Relaxed structures from a DFT study of a Si dangling bond (backed by two Si and one O) near the interface of HfO2 on Si(001)

They can include metastable forms and reference structures, such as a clean host or a free molecule. Learned potentials proposed many of the starting structures, and made any amorphous part.

A reaction's end (H5Hf39O90Si104, charge +1), relaxed in r2SCAN:
238
Lattice="10.8885 0 0 0 10.8885 0 -0.3885 -0.5417 31.6355" pbc="T T T"
O 6.6 9.651 0.028
O 1.228 4.146 0.272
O 1.32 9.24 0.257
Si 7.689 8.403 0.386
Si 0.191 10.453 0.421
Si 2.431 3.049 0.531
Si 2.701 8.468 0.499
Si 5.566 10.852 0.525
Si 10.852 5.116 0.629
Si 5.867 4.965 0.717
Si 7.504 3.188 0.757
H 2.265 7.14 1.263
Si 1.27 1.299 1.681
Si 9.369 9.475 1.718
Si 4.014 4.074 1.919
Si 6.743 6.794 1.878
Si 4.077 9.628 1.917
Si 6.678 1.392 1.982
Si 9.335 4.001 1.976
Si 1.041 6.574 2.123
Si 2.594 0.038 3.199
Si 8.102 -0.031 3.187
Si 10.768 2.573 3.174
Si 5.334 8.112 3.228
Si 10.683 8.195 3.233
Si 5.268 2.682 3.332
Si 2.635 5.361 3.339
Si 8.09 5.483 3.308
Si 9.424 1.291 4.604
Si 1.221 3.962 4.588
Si 6.676 4.084 4.61
Si 3.951 6.802 4.631
Si 1.231 9.53 4.556
Si 6.71 9.5 4.553
Si 3.927 1.321 4.659
Si 9.437 6.796 4.669
Si 5.335 -0.053 5.941
Si 8.046 2.686 5.932
Si 2.568 8.156 5.947
Si 10.764 -0.046 5.971
Si 2.573 2.671 6.004
Si 5.311 5.426 5.979
Si 10.798 5.384 5.954
Si 8.038 8.159 5.967
Si 1.212 1.316 7.34
Si 6.679 1.325 7.309
Si 9.403 4.045 7.295
Si 3.943 4.056 7.338
Si 1.241 6.764 7.327
Si 6.678 6.794 7.316
Si 3.954 9.495 7.298
Si 9.394 9.497 7.341
Si 8.047 5.419 8.637
Si 2.594 -0.04 8.655
Si 8.026 -0.031 8.694
Si 5.312 2.68 8.677
Si 10.747 2.695 8.673
Si 2.592 5.414 8.709
Si 5.296 8.132 8.666
Si 10.746 8.117 8.683
Si 3.921 1.318 10.03
Si 9.393 1.347 10.034
Si 6.69 4.076 9.995
Si 9.384 6.748 10.043
Si 1.244 9.49 10.01
Si 6.634 9.489 10.041
Si 1.211 4.041 10.056
Si 3.969 6.773 10.056
Si -0.103 -0.015 11.352
Si 5.255 -0.041 11.399
Si 2.571 2.67 11.412
Si 8.044 2.743 11.363
Si 5.332 5.39 11.393
Si 10.747 5.402 11.423
Si 2.591 8.142 11.384
Si 7.971 8.081 11.376
Si 6.602 1.425 12.642
Si 9.377 9.491 12.596
Si 3.96 4.029 12.739
Si 1.264 6.764 12.74
Si 1.216 1.318 12.806
Si 9.387 4.053 12.809
Si 6.646 6.722 12.82
Si 3.905 9.481 12.803
Si 8.005 0.038 13.816
Si 10.708 8.144 13.965
Si 5.29 2.691 14.147
Si 2.665 5.407 14.107
Si 2.562 -0.036 14.204
Si -0.108 2.718 14.179
Si 8.013 5.36 14.217
Si 5.236 8.076 14.152
Si 6.694 9.59 15.156
Si 9.25 1.317 15.305
Si 9.481 6.763 15.413
Si 1.136 9.415 15.437
Si 1.324 4.087 15.524
Si 3.975 1.302 15.575
Si 6.61 4.016 15.622
Si 3.935 6.721 15.649
Si 8.119 8.333 16.434
Si 10.334 10.595 16.551
Si 0.348 5.865 16.714
Si 1.993 7.615 16.665
Si 5.561 -0.021 16.752
Si 7.694 2.283 16.799
Si 2.918 2.959 16.899
Si 5.149 5.198 17.108
O 9.187 9.478 17.195
O 6.649 1.094 17.337
O 6.982 7.642 17.328
O 4.035 4.015 17.585
O 10.579 0.434 18.01
H 8.397 2.824 17.987
O 4.998 9.883 17.958
H 2.16 8.046 18.07
O -0.018 5.418 18.222
O 2.357 2.325 18.3
O 5.733 5.759 18.535
Hf 5.957 8.002 19.021
Hf 9.212 10.233 19.286
Hf 0.973 1.397 19.447
O 7.694 8.994 19.397
O 1.646 10.289 19.523
O 3.886 7.879 19.561
Hf 3.649 9.989 19.685
O 10.555 2.841 19.773
O 8.554 6.162 19.827
O 8.066 0.897 19.864
O 4.303 1.052 19.925
Hf 10.086 4.863 19.948
O 5.947 3.014 20
Hf 3.917 3.163 20.17
O 10.095 8.741 20.276
Hf 6.799 4.961 20.417
O 2.451 4.549 20.466
O 8.474 3.78 20.625
O 5.456 9.716 20.607
Hf 6.225 0.885 20.748
O 6.494 7.142 20.744
O 10.464 0.378 20.771
O 4.785 5.057 21.029
O 2.062 1.962 21.059
Hf 3.302 6.603 21.108
Hf 8.367 7.85 21.15
Hf 9.18 2.016 21.352
Hf 0.829 9.572 21.449
O 0.317 5.276 21.524
O 1.487 7.641 21.56
O 2.919 10.072 21.62
O 7.579 9.913 21.879
O 7.278 1.954 22.145
O 4.036 2.871 22.218
Hf 1.63 3.802 22.257
O 4.379 7.659 22.305
O 9.101 6.344 22.398
O -0.255 2.823 22.542
O 6.868 4.957 22.468
O 5.229 0.468 22.627
Hf 3.19 0.881 22.707
Hf 5.664 9.095 22.716
O 10.132 8.73 22.817
O 3.006 5.419 22.912
Hf 0.122 6.761 22.976
Hf 4.996 4.518 23.199
O 7.385 7.974 23.242
O 1.019 -0.283 23.264
O 9.177 0.78 23.382
O 2.008 2.245 23.659
Hf 8.587 9.76 23.692
O 0.824 5.035 24.033
Hf 7.786 6.019 23.993
Hf 0.177 1.473 24.063
Hf 6.765 1.505 24.052
O 1.601 7.712 24.324
O 6.028 3.278 24.38
O 6.627 10.37 24.449
O 3.271 -0.252 24.458
O 5.673 6.001 24.491
O 4.936 8.58 24.721
O 9.891 6.663 24.818
Hf 2.586 5.966 24.914
O 3.635 4.212 25.071
O 8.508 4.429 25.172
Hf 1.619 9.58 25.189
O 5.083 1.373 25.537
O 0.201 2.853 25.516
O 7.968 1.526 25.739
Hf 10.464 4.795 25.731
O 8.833 9.616 25.683
O 0.695 0.395 25.78
Hf 4.804 10.292 25.814
O 7.596 7.023 25.854
Hf 5.616 7.254 26.085
Hf 4.319 2.984 26.418
O 1.364 5.604 26.508
O 3.604 6.802 26.481
Hf 9.364 7.769 26.541
O 0.323 8.696 26.713
O 3.056 9.437 26.697
Hf 7.727 3.317 26.792
O 5.866 4.221 26.876
O 6.184 9.209 27.031
Hf 7.976 -0.097 27.265
Hf 0.426 1.83 27.332
O 2.441 2.701 27.338
O 9.709 3.381 27.327
O 9.864 5.992 27.487
O 4.448 0.365 27.895
O 9.785 0.49 27.861
O 7.074 1.747 27.982
Hf 2.213 6.618 28.064
O 5.998 6.781 28.137
O 8.861 8.891 28.199
O 1.399 0.211 28.509
Hf -0.113 9.706 28.644
Hf 3.066 9.912 28.618
O 4.673 2.981 28.739
O 7.77 4.372 28.704
O 3.587 5.31 28.713
Hf 5.787 4.913 28.858
Hf 9.998 4.613 28.99
O 1.63 8.433 28.964
O 6.942 -0.397 29.132
O 0.457 2.964 29.08
Hf 5.602 1.195 29.24
Hf 2.432 3.613 29.154
O 1.113 5.352 29.181
Hf 6.384 8.534 29.162
O 4.438 8.701 29.409
O 7.497 7.397 30.488
O 10.28 10.165 30.525
O 2.747 2.399 30.712
O 4.7 0.259 30.848
O 5.366 4.844 30.797
H 7.354 2.261 30.938
O 9.737 5.066 30.924
H 2.819 7.169 30.972

A reaction's end (H5Hf39O90Si104, charge +1), relaxed in r2SCAN:
238
Lattice="10.8885 0 0 0 10.8885 0 -0.3885 -0.5417 31.6355" pbc="T T T"
O 6.621 9.655 0.027
O 1.234 4.169 0.278
O 1.509 9.436 0.255
Si 7.716 8.412 0.387
Si 0.222 10.486 0.42
Si 2.438 3.075 0.535
Si 2.216 8.018 0.508
Si 5.589 10.852 0.517
Si 10.857 5.145 0.638
Si 5.884 4.979 0.719
Si 7.513 3.195 0.76
H 3.596 8.448 1.204
Si 1.264 1.339 1.684
Si 9.407 9.474 1.721
Si 4.035 4.09 1.912
Si 6.756 6.816 1.885
Si 6.69 1.395 1.992
Si 9.341 4.018 1.973
Si 1.11 6.69 2.003
Si 4.18 9.696 2.027
Si 2.558 0.037 3.197
Si 8.141 -0.014 3.183
Si 10.784 2.616 3.183
Si 10.677 8.162 3.24
Si 5.272 2.689 3.331
Si 2.662 5.442 3.261
Si 8.094 5.492 3.312
Si 5.408 8.143 3.3
Si 1.258 4.033 4.547
Si 3.932 1.321 4.65
Si 9.445 1.317 4.606
Si 6.68 4.091 4.611
Si 3.966 6.823 4.631
Si 1.213 9.517 4.558
Si 6.774 9.539 4.594
Si 9.43 6.805 4.685
Si 5.349 -0.035 5.947
Si 8.056 2.7 5.934
Si 10.813 5.402 5.949
Si 2.578 8.17 5.949
Si 10.772 -0.033 5.973
Si 2.579 2.702 5.975
Si 5.317 5.436 5.979
Si 8.061 8.17 6
Si 1.224 1.343 7.325
Si 6.689 1.344 7.315
Si 3.952 4.064 7.334
Si 9.419 4.059 7.291
Si 1.25 6.779 7.329
Si 6.68 6.807 7.323
Si 3.965 9.508 7.298
Si 9.415 9.512 7.359
Si 2.604 -0.017 8.646
Si 8.058 5.431 8.636
Si 8.033 -0.019 8.7
Si 5.321 2.695 8.682
Si 10.755 2.707 8.671
Si 2.6 5.422 8.707
Si 5.3 8.143 8.672
Si 10.763 8.13 8.695
Si 3.93 1.33 10.031
Si 9.401 1.359 10.035
Si 6.7 4.089 9.996
Si 9.393 6.76 10.045
Si 1.259 9.509 10.011
Si 6.64 9.499 10.044
Si 1.218 4.051 10.056
Si 3.973 6.782 10.058
Si -0.095 -0.004 11.353
Si 5.26 -0.032 11.401
Si 2.576 2.679 11.413
Si 8.051 2.753 11.365
Si -0.135 5.411 11.424
Si 5.34 5.4 11.394
Si 7.978 8.09 11.379
Si 2.598 8.153 11.386
Si 6.608 1.434 12.642
Si 9.384 9.5 12.597
Si 3.967 4.038 12.741
Si 1.269 6.774 12.741
Si 1.222 1.327 12.809
Si 9.393 4.062 12.811
Si 6.652 6.731 12.823
Si 3.912 9.489 12.806
Si 8.009 0.045 13.816
Si 10.711 8.15 13.967
Si 5.293 2.697 14.149
Si 2.669 5.414 14.108
Si 2.565 -0.03 14.205
Si -0.104 2.725 14.181
Si 8.017 5.366 14.219
Si 5.24 8.082 14.154
Si 6.698 9.595 15.157
Si 9.253 1.323 15.307
Si 9.485 6.768 15.414
Si 1.139 9.421 15.438
Si 1.329 4.093 15.524
Si 3.978 1.306 15.576
Si 6.613 4.021 15.623
Si 3.938 6.726 15.651
Si 8.119 8.335 16.434
Si 10.334 10.597 16.551
Si 0.351 5.869 16.717
Si 1.996 7.62 16.667
Si 5.563 -0.019 16.754
Si 7.695 2.286 16.802
Si 2.92 2.961 16.901
Si 5.15 5.199 17.109
O 9.187 9.48 17.196
O 6.651 1.097 17.339
O 6.981 7.643 17.326
O 4.037 4.017 17.586
O 10.577 0.434 18.012
H 8.398 2.826 17.991
O 4.999 9.883 17.959
H 2.161 8.053 18.071
O -0.017 5.418 18.223
O 2.358 2.325 18.302
O 5.735 5.758 18.536
Hf 5.957 7.996 19.022
Hf 9.21 10.23 19.286
Hf 0.972 1.393 19.447
O 7.692 8.99 19.399
O 1.644 10.285 19.523
O 3.885 7.874 19.561
Hf 3.647 9.983 19.684
O 10.553 2.836 19.773
O 8.55 6.156 19.826
O 8.062 0.891 19.867
O 4.302 1.045 19.927
Hf 10.083 4.857 19.945
O 5.945 3.008 20.002
Hf 3.915 3.156 20.17
O 10.093 8.736 20.273
Hf 6.797 4.954 20.419
O 2.448 4.541 20.465
O 8.471 3.774 20.628
O 5.452 9.71 20.61
O 6.492 7.136 20.746
O 10.462 0.372 20.77
Hf 6.222 0.876 20.753
O 4.781 5.051 21.029
O 2.059 1.954 21.061
Hf 3.299 6.597 21.106
Hf 8.365 7.845 21.15
Hf 9.176 2.01 21.355
Hf 0.826 9.566 21.449
O 0.313 5.269 21.522
O 1.482 7.633 21.559
O 2.915 10.064 21.62
O 7.572 9.907 21.881
O 7.274 1.945 22.151
O 4.03 2.864 22.218
Hf 1.625 3.794 22.256
O 4.374 7.651 22.306
O 9.094 6.335 22.395
O -0.258 2.815 22.543
O 6.862 4.942 22.471
O 5.222 0.459 22.631
Hf 3.183 0.871 22.71
Hf 5.659 9.087 22.721
O 10.125 8.721 22.813
O 3.001 5.413 22.909
Hf 0.116 6.752 22.974
Hf 4.988 4.51 23.198
O 7.381 7.966 23.242
O 1.017 -0.292 23.264
O 9.177 0.768 23.379
O 2.004 2.237 23.66
Hf 8.582 9.752 23.692
O 0.818 5.027 24.03
Hf 7.781 6.01 23.991
Hf 0.173 1.463 24.062
Hf 6.754 1.492 24.056
O 1.593 7.705 24.323
O 6.004 3.262 24.388
O 3.264 -0.261 24.465
O 5.667 5.991 24.489
O 6.621 10.359 24.451
O 4.928 8.57 24.726
O 9.884 6.651 24.815
Hf 2.579 5.96 24.91
O 3.623 4.206 25.065
O 8.5 4.417 25.169
Hf 1.613 9.569 25.195
O 0.198 2.842 25.517
O 5.081 1.354 25.554
O 7.964 1.516 25.735
Hf 10.457 4.782 25.729
O 8.827 9.604 25.683
O 0.686 0.384 25.781
Hf 4.789 10.276 25.827
O 7.59 7.01 25.853
Hf 5.611 7.241 26.086
Hf 4.317 2.979 26.409
O 1.356 5.595 26.501
O 3.6 6.787 26.48
Hf 9.356 7.755 26.54
O 0.312 8.687 26.711
O 3.044 9.421 26.711
Hf 7.721 3.306 26.791
O 5.861 4.216 26.872
O 6.179 9.196 27.033
Hf 7.967 -0.11 27.261
Hf 0.42 1.817 27.333
O 2.437 2.687 27.333
O 9.702 3.366 27.325
O 9.855 5.977 27.484
O 4.432 0.34 27.91
O 9.776 0.477 27.861
O 7.062 1.735 27.975
Hf 2.208 6.603 28.058
O 5.997 6.77 28.138
O 8.85 8.878 28.196
O 1.39 0.193 28.515
Hf -0.124 9.693 28.64
Hf 3.053 9.884 28.643
O 4.668 2.97 28.735
O 7.763 4.356 28.704
O 3.582 5.297 28.715
Hf 5.782 4.902 28.857
Hf 9.99 4.597 28.99
O 1.612 8.406 28.959
O 6.935 -0.406 29.131
O 0.45 2.946 29.081
Hf 2.426 3.6 29.148
Hf 5.594 1.183 29.234
O 1.104 5.334 29.168
Hf 6.385 8.522 29.164
O 4.437 8.68 29.423
O 7.512 7.4 30.49
O 10.265 10.128 30.527
O 2.747 2.403 30.716
O 5.38 4.85 30.798
O 4.7 0.256 30.854
H 7.359 2.261 30.943
O 9.74 5.069 30.919
H 2.521 6.916 30.965

A reaction's end (H5Hf39O90Si104, charge +1), relaxed in r2SCAN:
238
Lattice="10.8885 0 0 0 10.8885 0 -0.3885 -0.5417 31.6355" pbc="T T T"
O 6.58 9.638 0.037
O 1.393 9.388 0.142
O 1.283 4.226 0.344
Si 7.683 8.41 0.394
Si 0.183 10.473 0.383
Si 2.383 3.029 0.514
Si 5.504 10.808 0.521
Si 7.598 3.144 0.747
Si 6.003 4.937 0.665
Si 0.004 5.21 0.656
Si 2.466 8.275 0.682
Si 1.239 1.306 1.688
Si 4.2 3.88 1.749
Si 9.372 9.487 1.717
Si 1.131 6.833 1.938
Si 6.737 6.792 1.894
Si 3.998 9.556 1.876
Si 6.667 1.374 1.954
Si 9.373 4.051 1.977
H 3.613 5.201 2.405
Si 2.595 0.034 3.181
Si 8.098 -0.022 3.175
Si 10.759 2.596 3.171
Si 5.318 8.141 3.22
Si 10.658 8.2 3.24
Si 8.099 5.499 3.317
Si 5.321 2.661 3.379
Si 2.429 5.629 3.448
Si 6.711 9.512 4.549
Si 1.203 9.557 4.548
Si 9.409 1.313 4.6
Si 1.218 3.974 4.574
Si 6.689 4.117 4.627
Si 3.911 1.319 4.652
Si 9.426 6.826 4.679
Si 3.969 6.87 4.683
Si 5.333 -0.039 5.938
Si 8.045 2.705 5.944
Si 10.752 -0.019 5.971
Si 2.586 2.7 5.997
Si 5.305 5.441 5.996
Si 10.797 5.418 5.954
Si 2.546 8.211 5.969
Si 8.027 8.179 5.977
Si 1.207 1.348 7.33
Si 6.673 1.34 7.311
Si 9.409 4.064 7.298
Si 1.239 6.79 7.336
Si 6.67 6.819 7.327
Si 3.954 9.527 7.313
Si 9.388 9.518 7.344
Si 3.941 4.074 7.351
Si 8.047 5.441 8.638
Si 2.587 -0.006 8.656
Si 8.02 -0.014 8.699
Si 5.311 2.695 8.684
Si 10.747 2.716 8.678
Si 2.588 5.434 8.716
Si 10.738 8.139 8.689
Si 5.287 8.152 8.678
Si 3.917 1.339 10.039
Si 9.39 1.365 10.035
Si 6.691 4.093 9.996
Si 9.38 6.768 10.049
Si 1.241 9.513 10.01
Si 6.63 9.508 10.048
Si 1.208 4.061 10.063
Si 3.963 6.792 10.064
Si -0.107 0.002 11.355
Si 5.249 -0.025 11.404
Si 2.566 2.689 11.419
Si 8.041 2.759 11.365
Si 5.331 5.405 11.395
Si 10.742 5.42 11.428
Si 7.966 8.098 11.383
Si 2.584 8.161 11.387
Si 6.599 1.441 12.643
Si 9.374 9.507 12.6
Si 3.959 4.046 12.744
Si 1.26 6.781 12.744
Si 1.212 1.334 12.81
Si 9.383 4.068 12.812
Si 6.642 6.736 12.825
Si 3.9 9.495 12.807
Si 8.001 0.053 13.818
Si 10.702 8.157 13.97
Si 5.286 2.703 14.149
Si 2.662 5.423 14.11
Si 2.556 -0.023 14.206
Si -0.114 2.732 14.183
Si 8.008 5.372 14.221
Si 5.23 8.088 14.155
Si 6.692 9.601 15.155
Si 9.245 1.329 15.31
Si 9.478 6.772 15.417
Si 1.132 9.426 15.439
Si 1.322 4.099 15.524
Si 3.971 1.311 15.575
Si 6.607 4.026 15.623
Si 3.931 6.734 15.654
Si 8.113 8.34 16.433
Si 10.328 10.602 16.552
Si 0.346 5.873 16.719
Si 1.989 7.626 16.67
Si 5.556 -0.014 16.753
Si 7.688 2.292 16.805
Si 2.914 2.966 16.899
Si 5.145 5.205 17.108
O 9.182 9.483 17.193
O 6.641 1.104 17.338
O 6.971 7.646 17.319
O 4.031 4.022 17.582
O 10.576 0.434 18.012
H 8.389 2.834 17.993
O 4.994 9.885 17.954
H 2.153 8.06 18.074
O -0.017 5.419 18.225
O 2.353 2.327 18.297
O 5.733 5.76 18.534
Hf 5.958 7.998 19.023
Hf 9.213 10.226 19.288
Hf 0.975 1.392 19.448
O 7.698 8.983 19.392
O 1.646 10.284 19.52
O 3.886 7.875 19.559
Hf 3.648 9.984 19.683
O 10.555 2.835 19.771
O 8.552 6.152 19.823
O 8.065 0.891 19.86
O 4.301 1.047 19.918
O 5.947 3.006 19.996
Hf 10.087 4.856 19.95
Hf 3.916 3.158 20.171
O 10.098 8.733 20.275
Hf 6.802 4.953 20.417
O 2.452 4.542 20.465
O 8.475 3.772 20.627
O 5.46 9.712 20.601
Hf 6.223 0.883 20.741
O 6.496 7.135 20.743
O 10.465 0.371 20.77
O 4.787 5.049 21.027
O 2.062 1.954 21.059
Hf 3.304 6.597 21.108
Hf 8.37 7.842 21.151
Hf 9.181 2.007 21.353
O 0.321 5.267 21.524
Hf 0.83 9.564 21.45
O 1.49 7.632 21.559
O 2.92 10.064 21.617
O 7.59 9.895 21.871
O 7.279 1.942 22.141
O 4.032 2.864 22.216
Hf 1.633 3.794 22.26
O 4.382 7.653 22.302
O 9.105 6.333 22.393
O -0.254 2.814 22.541
O 6.871 4.945 22.466
O 5.228 0.459 22.621
Hf 3.188 0.869 22.71
Hf 5.67 9.087 22.713
O 10.137 8.718 22.817
O 3.01 5.413 22.91
Hf 0.127 6.75 22.976
Hf 4.998 4.508 23.195
O 7.389 7.96 23.239
O 1.021 -0.29 23.261
O 9.177 0.769 23.379
O 2.01 2.236 23.659
Hf 8.59 9.747 23.692
Hf 6.766 1.486 24.047
O 0.831 5.024 24.033
Hf 7.794 6.004 23.99
Hf 0.177 1.463 24.062
O 1.605 7.702 24.325
O 6.02 3.257 24.369
O 6.628 10.352 24.434
O 3.268 -0.26 24.461
O 5.678 5.987 24.488
O 4.932 8.571 24.717
O 9.895 6.646 24.815
Hf 2.594 5.96 24.914
O 3.636 4.2 25.066
O 8.513 4.411 25.171
Hf 1.615 9.566 25.199
O 5.089 1.351 25.54
O 0.206 2.84 25.516
O 7.969 1.503 25.734
Hf 10.472 4.782 25.732
O 8.828 9.598 25.681
O 0.696 0.387 25.778
O 7.603 7.009 25.845
Hf 4.789 10.275 25.822
Hf 5.625 7.248 26.074
Hf 4.319 2.965 26.407
O 1.372 5.601 26.505
O 3.619 6.785 26.483
Hf 9.369 7.753 26.541
O 0.311 8.697 26.703
O 3.047 9.424 26.708
Hf 7.739 3.289 26.788
O 5.874 4.187 26.862
O 6.193 9.199 27.021
Hf 7.97 -0.12 27.26
Hf 0.423 1.809 27.334
O 2.44 2.684 27.331
O 9.717 3.358 27.327
O 9.869 5.973 27.485
O 4.436 0.336 27.896
O 9.782 0.467 27.85
O 7.066 1.723 27.977
Hf 2.232 6.601 28.07
O 6.025 6.763 28.119
O 8.853 8.869 28.198
O 1.392 0.189 28.521
Hf 3.058 9.879 28.647
O 4.669 2.957 28.742
O 7.781 4.35 28.693
O 3.605 5.287 28.716
Hf -0.123 9.693 28.659
Hf 5.8 4.896 28.826
O 1.618 8.406 28.944
Hf 10.005 4.593 28.991
O 6.936 -0.418 29.134
O 0.457 2.941 29.089
Hf 2.436 3.595 29.142
Hf 5.592 1.164 29.232
O 1.125 5.323 29.162
Hf 6.394 8.511 29.157
O 4.443 8.652 29.382
O 7.505 7.398 30.5
O 10.199 10.205 30.51
O 2.706 2.368 30.706
O 4.665 0.221 30.831
O 5.45 4.845 30.77
H 7.474 2.208 30.94
O 9.765 5.063 30.921
H 2.704 7.009 31.177

A reaction's end (H5Hf39O90Si104, charge +1), relaxed in r2SCAN:
238
Lattice="10.8885 0 0 0 10.8885 0 -0.3885 -0.5417 31.6355" pbc="T T T"
O 1.42 9.413 0.135
O 6.57 9.646 0.128
O 1.251 4.194 0.289
Si 7.743 8.494 0.385
Si 0.22 10.509 0.381
Si 2.446 3.095 0.547
Si 0.019 5.218 0.641
Si 5.513 10.848 0.558
Si 5.924 4.867 0.66
Si 2.466 8.276 0.681
Si 7.585 3.138 0.751
Si 1.263 1.354 1.684
Si 6.959 6.658 1.735
Si 9.426 9.512 1.73
Si 4.055 4.112 1.927
Si 1.2 6.79 1.943
Si 3.954 9.623 1.875
Si 6.666 1.397 1.986
Si 9.378 4.056 1.967
H 5.598 7.152 2.388
Si 8.133 0.011 3.171
Si 2.563 0.073 3.208
Si 10.788 2.633 3.18
Si 2.646 5.474 3.247
Si 10.704 8.169 3.222
Si 5.276 2.7 3.34
Si 8.123 5.462 3.372
Si 5.153 8.347 3.42
Si 1.263 4.048 4.543
Si 9.434 1.341 4.603
Si 6.659 4.095 4.636
Si 1.198 9.556 4.554
Si 6.784 9.551 4.58
Si 3.918 1.346 4.655
Si 3.903 6.816 4.691
Si 9.452 6.836 4.685
Si 5.33 -0.024 5.943
Si 8.049 2.712 5.948
Si 10.755 -0.011 5.976
Si 2.576 2.726 5.983
Si 10.814 5.415 5.95
Si 5.31 5.455 6.004
Si 2.531 8.203 5.977
Si 8.052 8.171 5.997
Si 6.681 1.348 7.318
Si 1.216 1.36 7.325
Si 3.939 4.081 7.35
Si 9.417 4.075 7.295
Si 6.676 6.822 7.336
Si 3.953 9.521 7.307
Si 1.229 6.79 7.351
Si 9.397 9.531 7.356
Si 2.593 0 8.65
Si 8.055 5.443 8.642
Si 8.021 -0.009 8.708
Si 5.309 2.703 8.684
Si 10.75 2.72 8.676
Si 2.589 5.439 8.722
Si 10.74 8.146 8.702
Si 5.291 8.158 8.68
Si 3.919 1.343 10.038
Si 9.395 1.371 10.037
Si 6.694 4.097 9.997
Si 1.248 9.521 10.011
Si 1.209 4.063 10.065
Si 3.966 6.796 10.066
Si 9.38 6.773 10.056
Si 6.63 9.512 10.053
Si -0.104 0.008 11.356
Si 5.25 -0.02 11.406
Si 2.567 2.692 11.42
Si 8.044 2.763 11.367
Si 5.333 5.409 11.396
Si 10.744 5.423 11.431
Si 7.965 8.101 11.388
Si 2.587 8.167 11.389
Si 6.601 1.444 12.644
Si 9.377 9.511 12.601
Si 3.961 4.048 12.744
Si 1.263 6.785 12.744
Si 1.214 1.337 12.812
Si 9.385 4.072 12.814
Si 6.642 6.739 12.829
Si 3.902 9.499 12.809
Si 8.003 0.056 13.819
Si 10.704 8.159 13.969
Si 5.287 2.705 14.15
Si 2.664 5.425 14.111
Si 2.557 -0.02 14.208
Si -0.113 2.734 14.185
Si 8.009 5.374 14.223
Si 5.231 8.091 14.157
Si 6.693 9.604 15.155
Si 9.246 1.332 15.312
Si 9.48 6.774 15.416
Si 1.133 9.427 15.439
Si 1.324 4.101 15.525
Si 3.973 1.313 15.576
Si 6.607 4.027 15.624
Si 3.932 6.735 15.655
Si 8.113 8.34 16.432
Si 10.329 10.602 16.55
Si 0.347 5.875 16.718
Si 1.99 7.628 16.67
Si 5.557 -0.013 16.753
Si 7.687 2.293 16.806
Si 2.915 2.967 16.9
Si 5.146 5.205 17.108
O 9.182 9.484 17.191
O 6.641 1.105 17.339
O 6.972 7.646 17.317
O 4.032 4.022 17.584
O 10.576 0.434 18.011
H 8.386 2.837 17.996
O 4.994 9.884 17.953
H 2.153 8.062 18.074
O -0.017 5.419 18.224
O 2.356 2.326 18.299
O 5.735 5.759 18.534
Hf 5.958 7.995 19.022
Hf 9.213 10.224 19.286
Hf 0.974 1.389 19.445
O 7.698 8.981 19.392
O 1.645 10.281 19.518
O 3.886 7.87 19.556
Hf 3.647 9.979 19.68
O 10.555 2.832 19.768
O 8.551 6.149 19.82
O 8.065 0.887 19.858
O 4.3 1.042 19.919
Hf 10.086 4.852 19.946
O 5.946 3.003 19.994
Hf 3.915 3.153 20.164
O 10.098 8.729 20.27
Hf 6.801 4.95 20.414
O 2.45 4.537 20.461
O 8.474 3.768 20.623
O 5.458 9.707 20.599
Hf 6.223 0.879 20.74
O 6.496 7.133 20.744
O 10.464 0.367 20.768
O 4.785 5.045 21.022
O 2.06 1.949 21.057
Hf 3.302 6.591 21.103
Hf 8.371 7.838 21.148
Hf 9.18 2.004 21.35
Hf 0.829 9.559 21.447
O 0.319 5.261 21.521
O 1.487 7.627 21.555
O 2.918 10.059 21.615
O 7.586 9.892 21.87
O 7.278 1.938 22.14
O 4.03 2.859 22.21
Hf 1.631 3.787 22.256
O 4.379 7.647 22.299
O 9.103 6.326 22.39
O -0.255 2.808 22.539
O 6.869 4.939 22.463
O 5.228 0.455 22.619
Hf 3.189 0.865 22.705
Hf 5.669 9.08 22.709
O 10.132 8.711 22.81
O 3.006 5.407 22.906
Hf 0.125 6.744 22.972
Hf 4.995 4.501 23.19
O 7.388 7.955 23.237
O 1.017 -0.3 23.261
O 9.174 0.764 23.379
O 2.008 2.229 23.657
Hf 8.588 9.742 23.689
Hf 6.767 1.481 24.045
O 0.826 5.017 24.03
Hf 7.793 5.999 23.987
Hf 0.176 1.456 24.06
O 1.601 7.695 24.32
O 6.013 3.248 24.362
O 6.626 10.347 24.434
O 3.269 -0.266 24.457
O 5.677 5.979 24.482
O 4.933 8.562 24.713
O 9.892 6.64 24.812
Hf 2.587 5.951 24.909
O 3.633 4.196 25.063
O 8.508 4.405 25.169
Hf 1.614 9.56 25.194
O 5.092 1.345 25.544
O 0.201 2.834 25.513
O 7.969 1.502 25.735
Hf 10.466 4.775 25.729
O 8.829 9.596 25.678
O 0.699 0.382 25.776
O 7.6 7.005 25.843
Hf 4.79 10.268 25.816
Hf 5.62 7.233 26.068
Hf 4.316 2.959 26.405
O 1.365 5.59 26.501
O 3.611 6.781 26.475
Hf 9.369 7.749 26.537
O 0.313 8.69 26.698
O 3.048 9.415 26.701
Hf 7.738 3.288 26.793
O 5.873 4.186 26.855
O 6.191 9.185 27.016
Hf 7.977 -0.117 27.258
Hf 0.429 1.808 27.331
O 2.438 2.673 27.329
O 9.717 3.358 27.328
O 9.865 5.97 27.486
O 9.787 0.464 27.849
O 4.44 0.321 27.898
O 7.072 1.721 27.981
Hf 2.221 6.591 28.062
O 6.015 6.748 28.119
O 8.857 8.869 28.192
O 1.396 0.182 28.52
Hf 3.055 9.868 28.637
O 4.669 2.944 28.713
O 7.771 4.346 28.699
O 3.596 5.277 28.697
Hf -0.123 9.689 28.661
Hf 5.785 4.877 28.824
O 1.618 8.397 28.938
Hf 10.008 4.592 28.996
O 6.937 -0.423 29.128
O 0.461 2.935 29.086
Hf 2.435 3.589 29.148
Hf 6.39 8.509 29.12
Hf 5.593 1.158 29.232
O 1.121 5.32 29.167
O 4.452 8.665 29.397
O 7.529 7.468 30.496
O 10.209 10.214 30.511
O 2.764 2.418 30.732
O 4.694 0.234 30.85
O 5.38 4.785 30.761
H 7.471 2.192 30.949
O 9.753 5.082 30.918
H 2.756 7.059 31.177
